Relaxed crystal structures

CuTiSbS4 (P3m1), relaxed in r2SCAN+rVV10:
{"group": "P3m1", "cell": {"a": 3.625, "c": 12.197}, "sites": [["Cu", "1a", 0, 0, 0], ["Ti", "1b", "1/3", "2/3", 0.2943], ["Sb", "1c", "2/3", "1/3", 0.7655], ["S", "1a", 0, 0, 0.1809], ["S", "1a", 0, 0, 0.6398], ["S", "1b", "1/3", "2/3", 0.9232], ["S", "1c", "2/3", "1/3", 0.3998]]}

CuTiSbS4 (P4122), relaxed in r2SCAN+rVV10:
{"group": "P4_122", "cell": {"a": 7.36, "c": 10.238}, "sites": [["Sb", "4a", 0, 0.2608, 0], ["Ti", "4b", 0.5, 0.2649, 0], ["Cu", "4c", 0.2475, 0.2475, 0.375], ["S", "8d", -0.0222, 0.2722, 0.2613], ["S", "8d", 0.4976, 0.2695, 0.2399]]}

CuTiSbS4 (Pnma), relaxed in r2SCAN+rVV10:
{"group": "Pnma", "cell": {"a": 13.114, "b": 7.231, "c": 5.936}, "sites": [["Ti", "4a", 0, 0, 0], ["Sb", "4c", 0.2621, 0.25, 0.9821], ["Cu", "4c", 0.073, 0.25, 0.4009], ["S", "4c", 0.0768, 0.25, 0.7757], ["S", "4c", 0.4214, 0.25, 0.2743], ["S", "8d", 0.1533, 0.0045, 0.2325]]}

CuTiSbS4 (Pnma), relaxed in r2SCAN+rVV10:
{"group": "Pnma", "cell": {"a": 5.966, "b": 3.55, "c": 27.482}, "sites": [["Ti", "4c", 0.2537, 0.25, 0.0001], ["S", "4c", 0.5869, 0.25, 0.0498], ["S", "4c", 0.0829, 0.75, 0.051], ["Sb", "4c", 0.9667, 0.25, 0.1508], ["S", "4c", 0.3605, 0.25, 0.1669], ["Cu", "4c", 0.4715, 0.75, 0.2105], ["S", "4c", 0.8511, 0.75, 0.212]]}

CuTiSbS4 (Imma), relaxed in r2SCAN+rVV10:
{"group": "Imma", "cell": {"a": 7.352, "b": 7.147, "c": 10.513}, "sites": [["Ti", "4a", 0, 0, 0], ["Sb", "4d", 0.25, 0.25, 0.75], ["Cu", "4e", 0, 0.25, 0.3793], ["S", "8h", 0, 0.0147, 0.2306], ["S", "8i", 0.2343, 0.25, 0.0009]]}

CuTiSbS4 (P21/m), relaxed in r2SCAN+rVV10:
{"group": "P2_1/m", "cell": {"a": 13.164, "b": 3.67, "c": 6.095, "beta": 91.73}, "sites": [["Ti", "2e", 0.1058, 0.25, 0.9526], ["S", "2e", 0.9809, 0.25, 0.2374], ["S", "2e", 0.2015, 0.75, 0.1694], ["S", "2e", 0.2425, 0.25, 0.7176], ["Cu", "2e", 0.261, 0.25, 0.362], ["S", "2e", 0.425, 0.25, 0.2233], ["Sb", "2e", 0.3642, 0.75, 0.9426]]}

CuTiSbS4 (I-42d), relaxed in r2SCAN+rVV10:
{"group": "I-42d", "cell": {"a": 10.39, "c": 20.59}, "sites": [["Ti", "16e", 0.1206, 0.1185, 0.0592], ["Sb", "16e", 0.1365, 0.1244, 0.5628], ["Cu", "8c", 0, 0, 0.2467], ["Cu", "8d", 0.7636, 0.25, 0.125], ["S", "16e", 0.1156, 0.1179, 0.9397], ["S", "16e", 0.1289, 0.1293, 0.436], ["S", "16e", 0.1142, 0.1378, 0.1802], ["S", "16e", 0.3475, 0.1139, 0.0552]]}

CuTiSbS4 (Pnma), relaxed in r2SCAN+rVV10:
{"group": "Pnma", "cell": {"a": 11.475, "b": 3.602, "c": 13.532}, "sites": [["Ti", "4c", 0.3336, 0.25, 0.3208], ["Sb", "4c", 0.2292, 0.25, 0.0747], ["Cu", "4c", 0.0033, 0.75, 0.2645], ["S", "4c", 0.1985, 0.75, 0.2553], ["S", "4c", 0.4257, 0.25, 0.1627], ["S", "4c", 0.1878, 0.25, 0.464], ["S", "4c", 0.4409, 0.75, 0.3963]]}

CuSnSbS4 (Pnma), relaxed in r2SCAN+rVV10:
{"group": "Pnma", "cell": {"a": 11.676, "b": 3.739, "c": 13.935}, "sites": [["Sn", "4c", 0.3232, 0.25, 0.3316], ["Sb", "4c", 0.2252, 0.25, 0.0778], ["Cu", "4c", 0.0204, 0.75, 0.3169], ["S", "4c", 0.1925, 0.75, 0.2592], ["S", "4c", 0.422, 0.25, 0.1681], ["S", "4c", 0.1817, 0.25, 0.4801], ["S", "4c", 0.4374, 0.75, 0.4077]]}

CuTiSbS4 (Pmn21), relaxed in r2SCAN+rVV10:
{"group": "Pmn2_1", "cell": {"a": 3.607, "b": 5.8, "c": 13.387}, "sites": [["Ti", "2a", 0, 0.1565, 0.321], ["Sb", "2a", 0, 0.9895, 0.0704], ["Cu", "2a", 0, 0.4899, 0.7489], ["S", "2a", 0, 0.1014, 0.746], ["S", "2a", 0, 0.3709, 0.1671], ["S", "2a", 0, 0.8486, 0.4579], ["S", "2a", 0, 0.6476, 0.9035]]}

CuTiSbS4 (C2/m), relaxed in r2SCAN+rVV10:
{"group": "C2/m", "cell": {"a": 17.513, "b": 3.605, "c": 12.111, "beta": 118.63}, "sites": [["Ti", "4i", 0.1506, 0, 0.9612], ["Cu", "4i", 0.5049, 0, 0.902], ["Sb", "4i", 0.6687, 0, 0.3381], ["S", "4i", 0.307, 0, 0.1276], ["S", "4i", 0.6289, 0, 0.0932], ["S", "4i", 1.0089, 0, 0.7926], ["S", "4i", 0.28, 0, 0.3891]]}

CuTiSbS4 (P21/m), relaxed in r2SCAN+rVV10:
{"group": "P2_1/m", "cell": {"a": 12.266, "b": 3.597, "c": 6.757, "beta": 104.8}, "sites": [["Ti", "2e", 0.8841, 0.25, 0.0921], ["Cu", "2e", 0.7049, 0.75, 0.1369], ["Sb", "2e", 0.7331, 0.25, 0.5689], ["S", "2e", 0.0928, 0.25, 0.1541], ["S", "2e", 0.89, 0.75, 0.325], ["S", "2e", 0.6831, 0.25, 0.9208], ["S", "2e", 0.6002, 0.75, 0.3822]]}

CuTiSbS4 (C2/m), relaxed in r2SCAN+rVV10:
{"group": "C2/m", "cell": {"a": 11.451, "b": 7.073, "c": 8.505, "beta": 113.3}, "sites": [["Ti", "4e", 0.25, 0.25, 0], ["Cu", "4i", 0.1001, 0, 0.1383], ["Sb", "4i", 0.6172, 0, 0.3638], ["S", "4i", 0.0983, 0, 0.8678], ["S", "4i", 0.4063, 0, 0.1033], ["S", "8j", 0.2229, 0.2451, 0.2782]]}

CuSnSbS4 (P4122), relaxed in r2SCAN+rVV10:
{"group": "P4_122", "cell": {"a": 7.547, "c": 10.58}, "sites": [["Sb", "4a", 0, 0.2452, 0], ["Sn", "4b", 0.5, 0.2463, 0], ["Cu", "4c", 0.2618, 0.2618, 0.375], ["S", "8d", 0.0008, 0.2615, 0.2591], ["S", "8d", 0.5025, 0.2638, 0.2436]]}

CuTiSbS4 (I-42d), relaxed in r2SCAN+rVV10:
{"group": "I-42d", "cell": {"a": 10.33, "c": 20.813}, "sites": [["Ti", "16e", 0.1216, 0.1213, 0.8161], ["Sb", "16e", 0.1299, 0.8752, 0.6899], ["Cu", "4a", 0, 0, 0], ["Cu", "4b", 0, 0, 0.5], ["Cu", "8d", 0.2505, 0.25, 0.125], ["S", "16e", 0.1146, 0.8843, 0.8178], ["S", "16e", 0.1323, 0.1299, 0.6984], ["S", "16e", 0.1369, 0.1155, 0.9334], ["S", "16e", 0.1122, 0.3547, 0.8127]]}

CuTiSbS4 (Pnma), relaxed in r2SCAN+rVV10:
{"group": "Pnma", "cell": {"a": 27.223, "b": 3.607, "c": 5.809}, "sites": [["Cu", "4c", 0.1639, 0.25, 0.0259], ["Ti", "4c", 0.3082, 0.25, 0.8819], ["Sb", "4c", 0.0668, 0.25, 0.487], ["S", "4c", 0.1566, 0.25, 0.6391], ["S", "4c", 0.2374, 0.25, 0.2005], ["S", "4c", 0.3777, 0.25, 0.6641], ["S", "4c", 0.4641, 0.25, 0.246]]}
